Relaxed point defects in ZnCdTe2 (R3m)

Each is one defect in a periodic cell, named by the atoms that it adds and removes. Nearby atoms may have rearranged, and its site needn't be the most stable one. Unless it was free, the lattice is the bulk crystal's, which may come from another functional.

One interstitial H atom (Cd12HTe24Zn12, charge +1), relaxed in HSE06:
49
Lattice="-8.8913 2.5667 -7.3126 -2.2228 -8.9835 -7.3126 -11.1142 1.2834 7.3126" pbc="T T T"
Te -11.14 -6.397 -11.889
Cd -11.153 -3.819 -10.863
Te -4.494 -7.686 -8.064
Te -15.604 -3.825 -8.102
Te -11.144 -3.845 -8.064
Te -6.67 -3.827 -8.098
Te -8.923 -0.004 -8.055
Zn -13.398 -5.103 -7.308
Zn -8.884 -5.102 -7.327
Zn -4.481 -5.124 -7.258
Zn -15.575 -1.271 -7.268
Zn -11.159 -1.284 -7.277
Zn -6.697 -1.282 -7.257
Zn -17.702 -5.196 -7.216
Zn -9.061 2.501 -7.188
Te -8.821 -5.062 -4.679
Te -13.467 -5.041 -4.654
Te -17.803 -5.12 -4.596
Te -4.47 -5.118 -4.628
Te -20.026 -1.256 -4.589
Te -15.57 -1.264 -4.635
Te -6.686 -1.273 -4.627
Te -11.134 -1.242 -4.64
Te -13.343 2.566 -4.648
Cd -11.148 -6.402 -4.389
Cd -6.674 -6.447 -3.582
Cd -4.481 -2.565 -3.559
Cd -17.786 -2.54 -3.575
Cd -8.937 -2.511 -3.574
Cd -6.695 1.276 -3.557
Cd -15.605 -6.449 -3.541
Cd -13.335 -2.491 -3.544
Cd -15.522 1.287 -3.544
Cd -11.143 1.299 -3.534
H -11.202 -6.415 -2.132
Te -8.91 -2.576 -0.783
Te -4.477 -2.561 -0.762
Te -13.376 -2.547 -0.751
Te -15.584 1.279 -0.75
Te -6.704 1.297 -0.756
Te -11.137 1.297 -0.74
Te -11.158 -6.407 -0.459
Zn -13.355 0.014 0.048
Zn -8.917 -0.025 0.008
Zn -4.497 -0.001 0.026
Zn -11.149 -3.698 0.104
Te -8.901 -0.108 2.662
Te -13.374 0.004 2.682
Cd -11.185 -1.255 3.783

One interstitial H atom (Cd12HTe24Zn12, atomic moments summing to 0.5 μB), relaxed in HSE06:
49
Lattice="-8.8913 2.5667 -7.3126 -2.2228 -8.9835 -7.3126 -11.1142 1.2834 7.3126" pbc="T T T"
Te -11.187 -6.425 -11.839
Cd -11.138 -3.819 -10.894
Te -15.63 -3.827 -8.125
Te -11.152 -3.838 -8.091
Te -6.654 -3.818 -8.115
Te -4.466 -7.698 -8.035
Te -8.921 0.02 -8.031
Zn -13.413 -5.101 -7.358
Zn -8.885 -5.103 -7.392
Zn -4.468 -5.121 -7.272
Zn -11.153 -1.285 -7.287
Zn -6.687 -1.275 -7.273
Zn -17.751 -5.164 -7.184
Zn -8.997 2.532 -7.144
Te -8.847 -5.078 -4.783
Te -13.439 -5.074 -4.738
Te -15.558 -1.251 -4.655
Te -13.371 2.572 -4.651
Te -17.754 -5.142 -4.558
Te -4.471 -5.116 -4.642
Te -11.148 -1.271 -4.649
Te -6.691 -1.271 -4.642
Te -20.019 -1.204 -4.554
Cd -11.139 -6.39 -4.013
Cd -6.718 -6.409 -3.618
Cd -13.354 -2.562 -3.566
Cd -8.933 -2.571 -3.616
Cd -4.481 -2.558 -3.566
Cd -17.78 -2.537 -3.606
Cd -15.596 1.313 -3.567
Cd -6.687 1.292 -3.581
Cd -15.535 -6.438 -3.52
Cd -11.198 1.265 -3.524
H -11.128 -6.374 -2.175
Te -13.359 -2.559 -0.756
Te -8.929 -2.599 -0.811
Te -4.476 -2.558 -0.765
Te -15.586 1.298 -0.757
Te -6.701 1.286 -0.777
Te -11.156 1.284 -0.74
Te -11.157 -6.414 -0.214
Zn -6.698 -3.842 0.025
Zn -13.371 0.004 0.044
Zn -8.922 -0.044 -0.041
Zn -4.489 0.007 0.024
Zn -11.147 -3.767 0.134
Te -8.916 -0.059 2.58
Te -13.369 0.007 2.682
Cd -11.139 -1.201 3.799

One interstitial H atom (Cd12HTe24Zn12, charge -1), relaxed in HSE06:
49
Lattice="-8.8913 2.5667 -7.3126 -2.2228 -8.9835 -7.3126 -11.1142 1.2834 7.3126" pbc="T T T"
Te -11.098 -6.408 -12.16
Cd -11.092 -3.985 -10.88
Te -15.543 -3.854 -8.059
Te -11.11 -3.864 -8.055
Te -6.66 -3.851 -8.054
Te -4.537 -7.667 -7.986
Te -8.904 -0.102 -7.987
Zn -13.329 -5.139 -7.262
Zn -17.75 -5.136 -7.209
Zn -8.884 -5.133 -7.245
Zn -4.459 -5.126 -7.21
Zn -15.56 -1.291 -7.248
Zn -11.139 -1.322 -7.21
Zn -6.665 -1.307 -7.213
Te -17.767 -5.172 -4.583
Te -13.332 -5.104 -4.635
Te -8.909 -5.146 -4.616
Te -4.416 -5.143 -4.573
Te -15.572 -1.297 -4.606
Te -6.662 -1.261 -4.575
Te -20.029 -1.244 -4.58
Te -11.119 -1.25 -4.575
Te -13.31 2.538 -4.574
Cd -6.678 -6.419 -3.568
Cd -17.822 -2.589 -3.571
Cd -8.895 -2.58 -3.565
Cd -10.968 1.367 -3.553
Cd -6.776 1.362 -3.57
Cd -15.513 -6.436 -3.484
Cd -11.163 -6.448 -3.508
Cd -13.337 -2.561 -3.536
Cd -4.451 -2.572 -3.535
Cd -15.554 1.27 -3.538
Te -11.006 -6.356 -0.7
Te -13.34 -2.576 -0.723
Te -8.878 -2.559 -0.745
Te -4.449 -2.57 -0.717
Te -15.569 1.283 -0.726
Te -11.12 1.275 -0.736
Te -6.679 1.288 -0.746
Zn -8.887 0.002 0.05
Zn -11.096 -3.824 0.105
Zn -13.354 -0.011 0.058
Zn -4.491 -0.008 0.102
Te -13.353 -0.005 2.687
Te -8.859 -0.015 2.677
Cd -11.111 -1.222 3.828
H -11.089 1.29 4.637
Zn -11.106 1.284 6.249
